Relaxed point defects in NSrF2RbCa (P3m1)

Each is one defect in a periodic cell, named by the atoms that it adds and removes. Nearby atoms may have rearranged, and its site needn't be the most stable one. Unless it was free, the lattice is the bulk crystal's, which may come from another functional.

N in place of one Sr atom (Ca9F18N10Rb9Sr8, charge +3), loosely relaxed in r2SCAN:
54
Lattice="-11.0607 0 0 -5.5303 -9.5788 0 -5.5303 3.1929 9.4146" pbc="T T T"
N -5.526 -8.818 0.171
N -5.524 -7.451 0.217
N -6.706 -6.766 0.168
N -4.338 -6.77 0.164
Sr -5.536 -1.069 1.413
Sr -12.982 -7.512 1.458
Sr -9.145 -7.505 1.459
Sr -11.06 -4.264 1.49
Sr -7.279 -4.291 1.458
Sr -3.78 -4.289 1.462
Sr -9.196 -0.968 1.46
Sr -1.858 -0.967 1.461
F -11.055 -8.504 2.989
F -12.97 -5.358 2.997
F -9.151 -5.356 2.997
F -11.059 -2.059 2.995
F -7.387 -2.138 2.994
F -3.678 -2.132 2.993
F -5.531 -5.021 3.178
F -8.951 0.91 3.177
F -2.11 0.915 3.174
Rb -18.384 -6.416 4.799
Rb -14.795 -6.415 4.8
Rb -11.061 -6.377 4.815
Rb -12.895 -3.199 4.819
Rb -9.223 -3.199 4.82
Rb -11.06 0.056 4.797
Rb -16.589 -3.126 4.965
Rb -14.807 -0.036 4.972
Rb -7.31 -0.035 4.968
F -11.058 -4.26 6.635
F -11.059 2.123 6.689
F -18.53 -4.173 6.765
F -14.644 -4.172 6.767
F -12.926 -1.196 6.766
F -9.191 -1.196 6.764
F -16.593 -1.073 6.83
F -14.875 2.17 6.764
F -7.243 2.173 6.768
Ca -20.177 -5.382 8.088
Ca -13.002 -5.379 8.094
Ca -11.058 -2.016 8.09
Ca -16.591 -5.332 8.232
Ca -18.308 -2.055 8.168
Ca -14.882 -2.05 8.168
Ca -16.591 0.902 8.163
Ca -12.9 1.063 8.231
Ca -9.221 1.067 8.235
N -18.475 -6.364 9.406
N -14.706 -6.362 9.413
N -16.593 -3.165 9.404
N -18.406 -0.017 9.411
N -14.776 -0.016 9.411
N -11.059 -0.048 9.406

N in place of one Sr atom (Ca9F18N10Rb9Sr8, charge -1, atomic moments summing to 1.2 μB), loosely relaxed in r2SCAN:
54
Lattice="-11.0607 0 0 -5.5303 -9.5788 0 -5.5303 3.1929 9.4146" pbc="T T T"
N -10.946 -6.386 0.048
N -12.883 -3.23 0.031
N -7.369 0.007 0.023
N -3.668 -0.042 0.017
N -9.197 -3.174 0.119
N -5.501 -3.186 0.066
N -7.369 -5.937 0.193
Sr -12.932 -7.458 1.389
Sr -9.096 -7.502 1.371
Sr -1.777 -1.053 1.405
Sr -5.504 -1.023 1.408
Sr -9.298 -0.937 1.383
Sr -11.051 -4.266 1.497
Sr -3.686 -4.325 1.465
Sr -7.317 -4.023 1.598
F -10.977 -8.529 3.044
F -12.868 -5.357 3.148
F -9.209 -5.299 3.138
F -14.599 -2.193 3.1
F -5.571 -5.007 3.213
F -11.082 -2.176 3.159
F -7.245 -2.061 3.167
F -8.943 0.803 3.188
F -2.045 0.986 3.157
Rb -14.897 -6.556 4.617
Rb -11.113 0.02 4.802
Rb -10.993 -6.502 4.89
Rb -18.401 -6.378 4.871
Rb -9.115 -3.141 4.91
Rb -14.761 -0.11 4.856
Rb -16.425 -3.099 4.973
Rb -7.26 -0.081 4.988
Rb -12.867 -3.314 5.105
F -14.851 -4.662 6.503
F -7.514 2.072 6.507
F -10.808 -4.39 6.557
F -18.252 -4.183 6.595
F -9.32 -0.993 6.645
F -14.64 1.917 6.589
F -12.95 -1.042 6.677
F -11.103 2.046 6.663
F -16.479 -1.059 6.78
Ca -12.932 -5.761 8.05
Ca -16.564 -5.311 8.19
Ca -18.349 -2.152 8.247
Ca -16.542 0.962 8.243
Ca -9.235 0.983 8.249
Ca -12.904 1.111 8.23
Ca -20.456 -5.211 8.345
Ca -10.9 -2.078 8.293
Ca -14.8 -1.945 8.267
N -12.955 -3.563 8.648
N -5.564 3.001 9.231
N -20.133 -3.09 9.322

N in place of one Sr atom (Ca9F18N10Rb9Sr8, charge -3), loosely relaxed in r2SCAN:
54
Lattice="-11.0607 0 0 -5.5303 -9.5788 0 -5.5303 3.1929 9.4146" pbc="T T T"
N -11.089 -6.375 0.008
N -9.248 -3.178 0.005
N -5.497 -3.226 0.036
N -7.325 -0.033 0.043
N -3.636 -0.01 0.023
N -12.909 -3.203 0.103
N -6.797 -6.713 0.706
Sr -12.941 -7.449 1.374
Sr -9.118 -7.42 1.412
Sr -7.369 -4.36 1.395
Sr -3.717 -4.408 1.408
Sr -11.046 -4.281 1.432
Sr -5.471 -1.086 1.373
Sr -9.241 -1.037 1.372
Sr -1.752 -0.987 1.414
F -11.003 -8.411 3.085
F -7.47 -2.234 3.068
F -3.705 -2.108 3.135
F -12.819 -5.303 3.191
F -9.25 -5.3 3.169
F -11.047 -2.192 3.175
F -8.979 0.958 3.18
F -16.33 -5.034 3.304
F -13.086 0.727 3.28
Rb -18.223 -6.492 4.556
Rb -7.226 -0.097 4.754
Rb -10.966 0.016 4.838
Rb -14.669 -6.454 4.899
Rb -5.617 -3.066 4.902
Rb -14.885 0.001 4.943
Rb -11.014 -6.386 5.024
Rb -12.978 -3.151 5.004
Rb -9.225 -3.224 5.018
F -18.357 -4.445 6.494
F -14.975 -4.276 6.519
F -9.002 -0.963 6.543
F -12.93 -0.855 6.505
F -7.328 1.86 6.549
F -14.494 2.169 6.489
F -10.994 2.094 6.628
F -11.118 -4.238 6.749
F -16.638 -1.05 6.709
Ca -16.54 -5.304 8.219
Ca -18.393 -2.081 8.206
Ca -14.898 -2.062 8.164
Ca -16.635 0.982 8.219
Ca -12.895 1.01 8.213
Ca -9.158 1.019 8.245
Ca -20.264 -5.336 8.293
Ca -12.671 -5.204 8.524
Ca -11.059 -2.372 8.503
N -20.048 -3.18 9.239
N -13.269 -2.983 9.179
N -16.497 2.969 9.238

N in place of one Sr atom (Ca9F18N10Rb9Sr8, charge +2, atomic moments summing to 0.7 μB), loosely relaxed in r2SCAN:
54
Lattice="-11.0607 0 0 -5.5303 -9.5788 0 -5.5303 3.1929 9.4146" pbc="T T T"
N -12.974 -9.561 0.001
N -10.905 -6.367 0.001
N -5.556 -3.267 0
N -9.231 -3.194 0.001
N -12.817 -3.068 0.005
N -5.706 -8.949 0.129
N -6.889 -6.879 0.153
N -6.438 -7.999 0.55
Sr -12.982 -7.428 1.424
Sr -7.307 -4.279 1.44
Sr -3.711 -4.333 1.426
Sr -5.559 -1.081 1.382
Sr -9.201 -0.993 1.44
Sr -9.234 -7.536 1.481
Sr -11.046 -4.246 1.469
Sr -1.936 -1.034 1.484
F -11.018 -8.517 3.029
F -9.163 -5.327 3.016
F -11.041 -2.073 3.016
F -7.394 -2.141 2.953
F -3.678 -2.088 3.035
F -12.92 -5.327 3.059
F -5.584 -5.023 3.14
F -8.989 0.869 3.139
F -2.108 0.914 3.2
Rb -14.885 -6.466 4.676
Rb -18.421 -6.436 4.812
Rb -11.03 -6.343 4.835
Rb -12.856 -3.182 4.834
Rb -9.149 -3.155 4.833
Rb -11.1 0.031 4.821
Rb -16.565 -3.101 4.931
Rb -7.284 -0.02 4.924
Rb -14.807 -0.025 4.969
F -18.391 -4.309 6.64
F -14.673 -4.295 6.616
F -10.934 -4.176 6.646
F -9.228 -1.009 6.648
F -7.353 2.203 6.63
F -12.997 -1.201 6.738
F -14.904 2.137 6.74
F -11.101 2.103 6.677
F -16.542 -1.021 6.805
Ca -13.233 -5.51 7.931
Ca -16.663 -5.31 8.209
Ca -20.169 -5.102 8.153
Ca -10.815 -2.157 8.159
Ca -18.335 -2.063 8.207
Ca -14.86 -2.014 8.152
Ca -16.563 0.94 8.163
Ca -9.252 0.998 8.216
Ca -12.915 1.063 8.208
N -20.061 -3.07 9.253
N -14.749 -6.382 9.359

N in place of one Sr atom (Ca9F18N10Rb9Sr8, charge -2, atomic moments summing to 0.6 μB), loosely relaxed in r2SCAN:
54
Lattice="-11.0607 0 0 -5.5303 -9.5788 0 -5.5303 3.1929 9.4146" pbc="T T T"
N -12.907 -9.569 0.009
N -10.986 -6.392 0.042
N -12.88 -3.245 0.032
N -9.214 -3.146 0.112
N -5.498 -3.148 0.069
N -7.402 -5.874 0.256
Sr -9.019 -7.474 1.296
Sr -12.926 -7.458 1.377
Sr -3.705 -4.323 1.443
Sr -1.786 -1.067 1.383
Sr -5.504 -1.015 1.399
Sr -9.31 -0.933 1.372
Sr -11.046 -4.275 1.488
Sr -7.339 -4.037 1.606
F -14.556 -2.217 3.124
F -5.454 1.019 3.053
F -12.88 -5.37 3.153
F -9.259 -5.216 3.203
F -5.559 -5.001 3.234
F -11.076 -2.167 3.165
F -7.226 -2.044 3.183
F -8.947 0.786 3.2
F -2.028 0.982 3.158
Rb -14.905 -6.57 4.611
Rb -18.431 -6.36 4.846
Rb -14.741 -0.122 4.845
Rb -11.104 0.011 4.817
Rb -10.997 -6.523 4.86
Rb -9.096 -3.082 4.929
Rb -16.412 -3.08 4.972
Rb -7.209 -0.052 4.973
Rb -12.83 -3.34 5.129
F -14.851 -4.667 6.476
F -10.733 -4.443 6.498
F -7.503 2.102 6.479
F -18.236 -4.174 6.578
F -9.212 -0.92 6.6
F -14.654 1.905 6.563
F -11.14 2.061 6.626
F -12.936 -1.048 6.67
F -16.46 -1.055 6.778
Ca -12.951 -5.709 8.045
Ca -16.558 -5.32 8.198
Ca -18.378 -2.15 8.24
Ca -16.54 0.965 8.24
Ca -9.239 0.969 8.24
Ca -12.909 1.099 8.241
Ca -20.476 -5.214 8.347
Ca -14.766 -1.984 8.304
Ca -11.062 -2.164 8.402
N -12.997 -3.615 8.746
N -5.568 2.994 9.239
N -20.142 -3.106 9.331
N -9.206 3.094 9.405

N in place of one Ca atom (Ca8F18N10Rb9Sr9, charge +1), loosely relaxed in r2SCAN:
54
Lattice="-11.0607 0 0 -5.5303 -9.5788 0 -5.5303 3.1929 9.4146" pbc="T T T"
N -0.073 -0.007 0.012
N -12.982 -9.535 0.108
N -12.647 -3.338 0.127
N -4.01 -0.462 0.055
Sr -9.186 -7.556 1.276
Sr -7.309 -4.279 1.299
Sr -3.608 -4.116 1.263
Sr -1.884 -1.209 1.331
Sr -5.523 -7.462 1.433
Sr -12.966 -7.349 1.44
Sr -10.926 -4.353 1.393
Sr -9.323 -1.074 1.449
Sr -5.815 -0.9 1.751
F -9.07 -5.416 2.799
F -5.503 -5.247 3.003
F -1.881 0.977 3.011
F -12.922 -5.333 3.08
F -11.073 -2.099 3.09
F -3.761 -2.111 3.107
F -9.221 1.059 3.119
F -11.058 -8.466 3.169
F -7.41 -2.178 3.162
Rb -7.448 -6.358 4.648
Rb -10.921 -6.304 4.746
Rb -9.227 -3.368 4.745
Rb -12.922 -3.202 4.8
Rb -16.587 -3.252 4.948
Rb -14.702 0.011 4.946
Rb -14.782 -6.457 5.032
Rb -11.018 0.055 5.05
Rb -7.506 0.07 5.167
F -17.049 -7.204 6.54
F -12.556 -7.204 6.559
F -9.271 -1.497 6.553
F -18.479 -4.363 6.674
F -14.649 -4.28 6.681
F -11.074 -4.278 6.67
F -12.847 -1.171 6.676
F -16.577 -1.083 6.67
F -14.687 2.209 6.674
Ca -10.978 -2.313 8.034
Ca -12.746 -5.359 8.066
Ca -16.802 -5.378 8.151
Ca -20.29 -5.331 8.228
Ca -14.692 -2.17 8.159
Ca -18.42 -2.109 8.188
Ca -16.605 1.03 8.193
Ca -12.956 1.27 8.157
N -9.987 1.646 8.803
N -16.541 -3.332 9.383
N -12.856 -3.225 9.366
N -9.268 -3.129 9.41
N -14.591 0.016 9.389
N -10.717 0.672 9.378

N in place of one Ca atom (Ca8F18N10Rb9Sr9, charge +3), loosely relaxed in r2SCAN:
54
Lattice="-11.0607 0 0 -5.5303 -9.5788 0 -5.5303 3.1929 9.4146" pbc="T T T"
N -5.602 -9.57 0.015
N -3.733 -6.335 0.009
N -7.368 -0.002 0.086
N -12.727 -3.298 0.172
Sr -12.948 -7.367 1.437
Sr -9.168 -7.437 1.352
Sr -14.602 -4.268 1.418
Sr -10.957 -4.323 1.4
Sr -7.376 -4.327 1.36
Sr -12.821 -1.196 1.427
Sr -9.308 -1.075 1.434
Sr -5.523 -7.456 1.459
Sr -5.85 -0.883 1.75
F -9.072 -5.42 2.851
F -3.845 -2.048 2.873
F -5.5 -5.207 2.997
F -1.931 0.972 2.996
F -11.027 -8.501 3.078
F -12.951 -5.319 3.071
F -7.372 -2.16 3.082
F -11.089 -2.093 3.075
F -9.196 1.046 3.082
Rb -18.434 -6.391 4.723
Rb -10.951 -6.33 4.757
Rb -9.215 -3.329 4.755
Rb -12.953 -3.171 4.831
Rb -16.587 -3.209 4.942
Rb -14.734 -0.007 4.941
Rb -14.769 -6.448 5.001
Rb -11.018 0.048 5.009
Rb -7.519 0.076 5.164
F -12.603 -7.22 6.61
F -9.278 -1.453 6.61
F -16.909 -7.263 6.675
F -18.493 -4.346 6.679
F -14.698 -4.306 6.713
F -11.057 -4.268 6.688
F -16.608 -1.06 6.709
F -12.835 -1.09 6.713
F -14.698 2.214 6.675
Ca -12.69 -5.314 8.046
Ca -10.974 -2.338 8.05
Ca -16.863 -5.252 8.083
Ca -14.705 -2.159 8.149
Ca -13.096 1.262 8.087
Ca -20.297 -5.319 8.228
Ca -18.461 -2.059 8.201
Ca -16.667 1.043 8.205
N -10.614 0.533 9.109
N -9.963 1.528 9.061
N -9.428 2.59 9.126
N -16.528 -3.327 9.408
N -12.871 -3.222 9.385
N -14.599 0.009 9.408

N in place of one Ca atom (Ca8F18N10Rb9Sr9, charge -1, atomic moments summing to 1.3 μB), loosely relaxed in r2SCAN:
54
Lattice="-11.0607 0 0 -5.5303 -9.5788 0 -5.5303 3.1929 9.4146" pbc="T T T"
N -16.572 -9.557 0.01
N -12.916 -9.561 0.045
N -14.746 -6.39 0.048
N -7.303 -6.33 0.007
N -9.146 -3.144 0.007
N -5.507 -3.176 0.1
N -9.213 -9.364 0.169
N -12.723 -3.283 0.165
Sr -1.905 -1.092 1.328
Sr -5.472 -0.951 1.349
Sr -12.862 -7.416 1.389
Sr -9.185 -7.365 1.41
Sr -10.981 -4.26 1.409
Sr -7.382 -4.252 1.384
Sr -3.56 -4.249 1.353
Sr -5.526 -7.484 1.459
Sr -9.253 -1.031 1.459
F -9.14 -5.266 2.988
F -3.742 -2.152 3.03
F -11.136 -8.473 3.078
F -12.904 -5.383 3.077
F -5.449 -5.207 3.082
F -7.242 -2.093 3.087
F -9.262 1.048 3.142
F -18.341 -8.503 3.157
F -11.014 -2.027 3.156
Rb -7.379 -6.287 4.736
Rb -9.147 -3.228 4.735
Rb -10.937 -6.305 4.813
Rb -12.879 -3.238 4.763
Rb -3.735 0.061 4.758
Rb -14.706 -6.453 4.968
Rb -16.553 -3.164 4.982
Rb -7.434 0.077 4.981
Rb -10.995 0.053 5.391
F -13.256 -1.245 6.442
F -16.806 -7.02 6.55
F -12.586 -7.263 6.577
F -18.483 -4.273 6.645
F -10.969 -4.195 6.594
F -8.984 -1.462 6.567
F -14.655 2.19 6.592
F -14.673 -4.302 6.659
F -16.604 -0.967 6.659
Ca -10.976 -2.395 8.14
Ca -13.112 1.28 8.141
Ca -12.955 -5.389 8.235
Ca -20.24 -5.29 8.224
Ca -16.521 -5.318 8.213
Ca -18.401 -2.065 8.213
Ca -14.688 -2.089 8.173
N -11.097 -0.004 8.243
Ca -16.686 1.067 8.236
N -16.552 -3.164 9.39

N in place of one Ca atom (Ca8F18N10Rb9Sr9, charge +2, atomic moments summing to 0.7 μB), loosely relaxed in r2SCAN:
54
Lattice="-11.0607 0 0 -5.5303 -9.5788 0 -5.5303 3.1929 9.4146" pbc="T T T"
N -5.606 -9.573 0.006
N -3.732 -6.326 0.002
N -12.684 -3.326 0.149
N -7.426 0.026 0.091
Sr -9.179 -7.481 1.321
Sr -7.344 -4.305 1.336
Sr -3.577 -4.191 1.341
Sr -5.527 -7.454 1.445
Sr -12.957 -7.361 1.444
Sr -10.934 -4.335 1.402
Sr -1.832 -1.204 1.357
Sr -9.321 -1.072 1.444
Sr -5.819 -0.9 1.717
F -9.064 -5.424 2.844
F -5.492 -5.223 3.005
F -3.809 -2.073 2.991
F -1.911 0.967 3.003
F -14.749 -8.52 3.097
F -11.034 -8.487 3.116
F -12.949 -5.316 3.07
F -7.386 -2.162 3.119
F -11.092 -2.09 3.078
Rb -7.39 -6.386 4.701
Rb -10.94 -6.32 4.747
Rb -9.219 -3.342 4.747
Rb -12.946 -3.175 4.807
Rb -16.587 -3.225 4.945
Rb -14.721 0 4.944
Rb -14.767 -6.447 5.008
Rb -11.017 0.048 5.021
Rb -7.504 0.069 5.141
F -16.936 -7.242 6.631
F -12.586 -7.217 6.577
F -9.269 -1.468 6.575
F -18.481 -4.358 6.669
F -14.668 -4.288 6.696
F -11.07 -4.265 6.662
F -16.594 -1.069 6.689
F -12.837 -1.129 6.7
F -14.687 2.209 6.667
Ca -12.72 -5.331 8.044
Ca -10.973 -2.312 8.039
Ca -16.834 -5.313 8.125
Ca -13.029 1.265 8.125
Ca -20.3 -5.316 8.218
Ca -14.7 -2.164 8.154
Ca -18.439 -2.091 8.184
Ca -16.628 1.037 8.193
N -9.889 1.498 8.973
N -10.732 0.602 9.298
N -9.542 2.671 9.342
N -16.537 -3.324 9.395
N -12.867 -3.221 9.375
N -14.597 0.012 9.397

N in place of one Ca atom (Ca8F18N10Rb9Sr9, charge -2, atomic moments summing to 0.6 μB), loosely relaxed in r2SCAN:
54
Lattice="-11.0607 0 0 -5.5303 -9.5788 0 -5.5303 3.1929 9.4146" pbc="T T T"
N -9.237 -9.455 -0.001
N -7.427 -6.407 0.018
N -9.285 -3.211 0.024
N -5.991 -3.425 0.376
Sr -3.727 -4.208 1.205
Sr -5.514 -1.083 1.241
Sr -12.925 -7.44 1.331
Sr -1.891 -1.093 1.251
Sr -9.257 -7.479 1.357
Sr -5.561 -7.477 1.411
Sr -11.123 -4.274 1.355
Sr -9.266 -1.069 1.417
Sr -7.613 -4.382 1.581
F -7.421 -8.55 2.911
F -11.154 -2.144 2.922
F -14.688 -8.46 2.973
F -10.966 -8.511 3.019
F -12.854 -5.273 3.02
F -3.816 -2.201 3.002
F -9.304 -5.35 3.051
F -5.597 -5.352 3.117
F -7.447 -2.113 3.11
Rb -18.517 -6.558 4.747
Rb -14.667 -6.321 4.706
Rb -9.424 -3.16 4.743
Rb -7.282 0.119 4.708
Rb -10.89 -6.319 4.811
Rb -12.912 -3.068 4.78
Rb -14.579 -0.071 4.775
Rb -16.764 -3.246 4.963
F -16.608 -6.773 6.382
F -8.57 -1.417 6.351
F -12.557 -7.079 6.474
F -7.696 -4.439 6.489
F -14.683 -4.157 6.549
F -16.456 -0.974 6.532
F -11.18 -4.153 6.631
F -14.725 1.969 6.637
F -13.017 -1.147 6.758
Rb -9.065 1.139 7.294
Ca -20.28 -5.315 8.189
Ca -16.589 -5.349 8.16
Ca -12.913 -5.304 8.168
Ca -11.205 -2.228 8.225
Ca -18.452 -2.103 8.167
Ca -14.775 -2.135 8.177
Ca -16.564 1.031 8.175
Ca -13.029 0.992 8.249
N -10.814 0.115 8.734
N -16.623 -3.21 9.316
N -11.057 -6.376 9.375
N -9.262 -3.197 9.4
N -18.332 -0.058 9.392
N -12.938 3.174 9.413

Rb in place of one F atom (Ca9F17N9Rb10Sr9, charge +2), loosely relaxed in r2SCAN:
54
Lattice="-11.0607 0 0 -5.5303 -9.5788 0 -5.5303 3.1929 9.4146" pbc="T T T"
N -11.057 -6.313 0.108
N -12.835 -3.237 0.112
N -9.288 -3.237 0.113
Sr -5.533 -7.443 1.342
Sr -5.53 -1.066 1.251
Sr -12.926 -7.456 1.407
Sr -9.198 -7.47 1.41
Sr -7.35 -4.273 1.404
Sr -3.707 -4.279 1.408
Sr -9.217 -1.043 1.403
Sr -1.848 -1.044 1.407
Sr -11.064 -4.261 1.555
F -11.064 -8.487 3.005
F -7.4 -2.142 3.003
F -3.667 -2.145 3.005
F -14.747 -8.518 3.063
F -7.38 -8.512 3.067
F -12.901 -5.315 3.085
F -9.218 -5.315 3.078
F -5.535 -5.319 3.073
F -11.068 -2.14 3.078
Rb -14.648 -6.333 4.726
Rb -7.479 -6.328 4.737
Rb -11.067 -0.114 4.717
Rb -16.594 -3.119 4.804
Rb -14.815 -0.041 4.801
Rb -7.31 -0.037 4.805
Rb -11.059 -6.432 4.92
Rb -12.948 -3.17 4.927
Rb -9.18 -3.164 4.923
F -18.308 -4.263 6.619
F -14.884 -4.283 6.611
F -11.058 -4.257 6.616
F -12.957 -0.939 6.615
F -9.175 -0.929 6.609
F -14.677 2.007 6.619
F -7.451 2.021 6.617
F -16.593 -1.069 6.72
Rb -11.057 2.113 7.113
Ca -20.274 -5.325 8.168
Ca -12.911 -5.333 8.17
Ca -11.069 -2.125 8.176
Ca -16.594 -4.92 8.262
Ca -18.388 -2.113 8.269
Ca -14.788 -2.109 8.262
Ca -13.26 0.859 8.27
Ca -8.858 0.854 8.269
Ca -16.591 1.019 8.268
N -18.396 -6.407 9.234
N -14.787 -6.411 9.235
N -11.057 0.046 9.238
N -12.928 -3.187 9.395
N -9.202 -3.185 9.393
N -5.533 3.175 9.403

Rb in place of one F atom (Ca9F17N9Rb10Sr9, charge +1, atomic moments summing to 0.8 μB), relaxed in r2SCAN:
54
Lattice="-11.0607 0 0 -5.5303 -9.5788 0 -5.5303 3.1929 9.4146" pbc="T T T"
N -14.744 -6.382 0
N -7.382 -6.386 0.002
N -11.063 -0.005 0.007
N -11.06 -6.314 0.087
N -12.837 -3.234 0.089
N -9.286 -3.232 0.088
Sr -5.532 -1.066 1.239
Sr -12.925 -7.456 1.407
Sr -9.2 -7.462 1.408
Sr -5.53 -7.448 1.418
Sr -7.357 -4.27 1.403
Sr -3.703 -4.273 1.409
Sr -9.216 -1.046 1.402
Sr -1.848 -1.048 1.405
Sr -11.062 -4.261 1.506
F -11.063 -8.501 3.003
F -12.868 -5.296 3.02
F -9.251 -5.295 3.019
F -5.534 -5.214 3.009
F -11.061 -2.178 3.019
F -7.391 -2.137 3.004
F -3.677 -2.136 3.005
F -9.13 1.011 3.005
F -1.937 1.008 3.01
Rb -14.601 -6.305 4.742
Rb -7.528 -6.31 4.746
Rb -11.066 -0.166 4.732
Rb -16.593 -3.134 4.812
Rb -14.808 -0.036 4.813
Rb -7.322 -0.032 4.812
Rb -11.061 -6.416 4.894
Rb -12.932 -3.177 4.898
Rb -9.19 -3.174 4.895
F -11.058 -4.26 6.622
F -18.331 -4.179 6.661
F -14.857 -4.186 6.663
F -16.595 -1.071 6.715
F -13.022 -1.009 6.663
F -9.102 -1.01 6.661
F -14.771 1.986 6.669
F -7.36 1.992 6.667
Rb -11.057 2.122 7.214
Ca -20.295 -5.313 8.192
Ca -12.894 -5.319 8.19
Ca -16.596 -4.902 8.243
Ca -18.411 -2.121 8.246
Ca -14.771 -2.119 8.244
Ca -11.065 -2.147 8.191
Ca -8.851 0.848 8.25
Ca -16.593 1.04 8.242
Ca -13.27 0.851 8.25
N -18.417 -6.394 9.248
N -14.766 -6.395 9.253
N -11.058 0.016 9.254

Rb in place of one F atom (Ca9F17N9Rb10Sr9, charge -1, atomic moments summing to 0.7 μB), loosely relaxed in r2SCAN:
54
Lattice="-11.0607 0 0 -5.5303 -9.5788 0 -5.5303 3.1929 9.4146" pbc="T T T"
N -11.054 0.012 0.046
N -14.754 -6.386 0.08
N -7.361 -6.383 0.064
N -11.053 -6.34 0.059
N -12.854 -3.218 0.092
N -9.261 -3.222 0.091
Sr -5.525 -1.07 1.254
Sr -12.913 -7.461 1.427
Sr -9.202 -7.471 1.406
Sr -7.346 -4.262 1.429
Sr -3.709 -4.261 1.436
Sr -9.207 -1.035 1.414
Sr -1.85 -1.034 1.401
Sr -5.529 -7.453 1.49
Sr -11.059 -4.269 1.47
F -14.654 -8.57 2.924
F -7.475 -8.574 2.947
F -11.058 -8.495 3.004
F -12.821 -5.285 3.01
F -9.296 -5.284 2.993
F -5.536 -5.229 2.972
F -11.051 -2.205 2.961
F -7.37 -2.131 3.022
F -3.685 -2.134 3.008
Rb -11.08 -0.235 4.739
Rb -14.585 -6.263 4.781
Rb -7.578 -6.267 4.762
Rb -12.908 -3.166 4.849
Rb -11.062 -6.422 4.882
Rb -16.583 -3.175 4.92
Rb -9.208 -3.168 4.854
Rb -14.798 -0.037 4.859
Rb -7.375 0.004 4.879
F -11.055 -4.251 6.651
F -13.015 -1.113 6.745
F -14.877 2.01 6.738
F -18.567 -4.038 6.779
F -14.609 -4.038 6.757
F -9.105 -1.192 6.785
F -16.61 -1.054 6.769
F -7.181 2.046 6.763
Rb -11.054 2.062 7.047
Ca -20.296 -5.281 8.221
Ca -12.881 -5.295 8.211
Ca -16.607 -4.981 8.213
Ca -14.732 -2.137 8.246
Ca -11.046 -2.148 8.238
Ca -8.877 0.868 8.223
Ca -16.584 1.067 8.246
Ca -18.44 -2.136 8.254
Ca -13.234 0.881 8.253
N -18.424 -6.392 9.277
N -14.76 -6.396 9.265
N -11.058 0.01 9.307

Rb in place of one N atom (Ca9F18N8Rb10Sr9, charge +2), loosely relaxed in r2SCAN:
54
Lattice="-11.0607 0 0 -5.5303 -9.5788 0 -5.5303 3.1929 9.4146" pbc="T T T"
N -5.53 -3.197 0.004
N -12.917 -9.547 0.08
N -14.724 -6.397 0.089
N -7.396 -6.417 0.078
N -12.87 -3.205 0.081
N -9.239 -3.211 0.096
N -3.682 0.027 0.096
N -11.061 -6.385 0.186
Sr -7.337 -4.243 1.443
Sr -3.724 -4.236 1.444
Sr -5.53 -1.105 1.442
Sr -12.924 -7.462 1.548
Sr -5.532 -7.357 1.484
Sr -9.13 -1.114 1.49
Sr -1.923 -1.122 1.487
Sr -9.2 -7.46 1.551
Sr -11.057 -4.235 1.553
F -5.549 -5.294 3.052
F -13.092 -5.219 3.09
F -9.04 -5.215 3.096
F -3.706 -2.159 3.052
F -11.066 -2.105 3.13
F -7.337 -2.129 3.055
F -5.531 0.871 3.093
F -9.247 1.039 3.122
F -12.871 1.051 3.119
Rb -11.07 -6.368 4.16
Rb -18.352 -6.37 4.908
Rb -14.871 -6.359 4.883
Rb -16.59 -3.194 4.868
Rb -12.97 -3.135 4.909
Rb -9.129 -3.104 4.888
Rb -14.716 -0.117 4.882
Rb -7.396 -0.079 4.91
Rb -11.062 -0.003 5.002
F -11.023 -3.936 6.551
F -14.454 1.903 6.572
F -7.697 2 6.564
F -18.336 -4.206 6.738
F -14.842 -4.213 6.74
F -16.587 -1.173 6.741
F -12.937 -1.101 6.774
F -9.175 -1.076 6.776
F -11.065 2.165 6.778
Rb -11.047 -6.411 7.132
Ca -11.063 -2.116 8.215
Ca -12.881 1.048 8.215
Ca -9.234 1.054 8.216
Ca -16.595 -5.319 8.316
Ca -19.85 -5.05 8.277
Ca -13.343 -5.093 8.276
Ca -18.432 -2.124 8.311
Ca -14.742 -2.139 8.315
Ca -16.569 0.553 8.284

Rb in place of one N atom (Ca9F18N8Rb10Sr9, charge +4), loosely relaxed in r2SCAN:
54
Lattice="-11.0607 0 0 -5.5303 -9.5788 0 -5.5303 3.1929 9.4146" pbc="T T T"
N -9.116 -9.559 0
N -14.779 -6.484 -0.001
N -11.06 -6.384 0.031
N -5.53 -3.192 0.03
N -12.836 -3.114 -0.001
Sr -7.381 -4.26 1.386
Sr -3.677 -4.262 1.385
Sr -5.53 -1.051 1.386
Sr -12.901 -7.449 1.495
Sr -9.22 -7.45 1.494
Sr -11.06 -4.257 1.494
Sr -5.531 -7.203 1.577
Sr -9.003 -1.187 1.577
Sr -2.054 -1.184 1.581
F -5.531 -5.311 3.044
F -7.369 -2.134 3.044
F -3.693 -2.132 3.044
F -11.06 -1.994 2.99
F -12.789 1.001 2.993
F -9.341 0.996 2.988
F -12.951 -5.292 3.057
F -9.167 -5.288 3.058
F -5.534 1.005 3.059
Rb -16.592 -3.191 4.74
Rb -11.06 -6.385 4.794
Rb -18.437 -6.417 4.886
Rb -14.742 -6.419 4.885
Rb -12.873 -3.181 4.885
Rb -9.248 -3.18 4.887
Rb -14.721 0.02 4.887
Rb -7.402 0.02 4.886
Rb -11.062 -0.001 4.981
F -18.274 -4.167 6.6
F -14.908 -4.166 6.599
F -16.593 -1.249 6.6
F -12.952 -1.099 6.725
F -9.169 -1.092 6.724
F -11.055 2.186 6.724
F -11.06 -4.418 6.755
F -14.884 2.213 6.753
F -7.233 2.209 6.756
Ca -19.758 -5.024 8.003
Ca -13.425 -5.023 8.005
Ca -16.592 0.467 8.004
Ca -16.59 -5.308 8.234
Ca -18.424 -2.135 8.234
Ca -14.76 -2.136 8.233
Ca -11.061 -2.133 8.186
Ca -12.906 1.065 8.185
Ca -9.215 1.064 8.183
Rb -11.059 -6.382 8.72
N -18.534 -6.366 9.413
N -12.873 -3.29 9.413
N -14.814 0.077 9.41
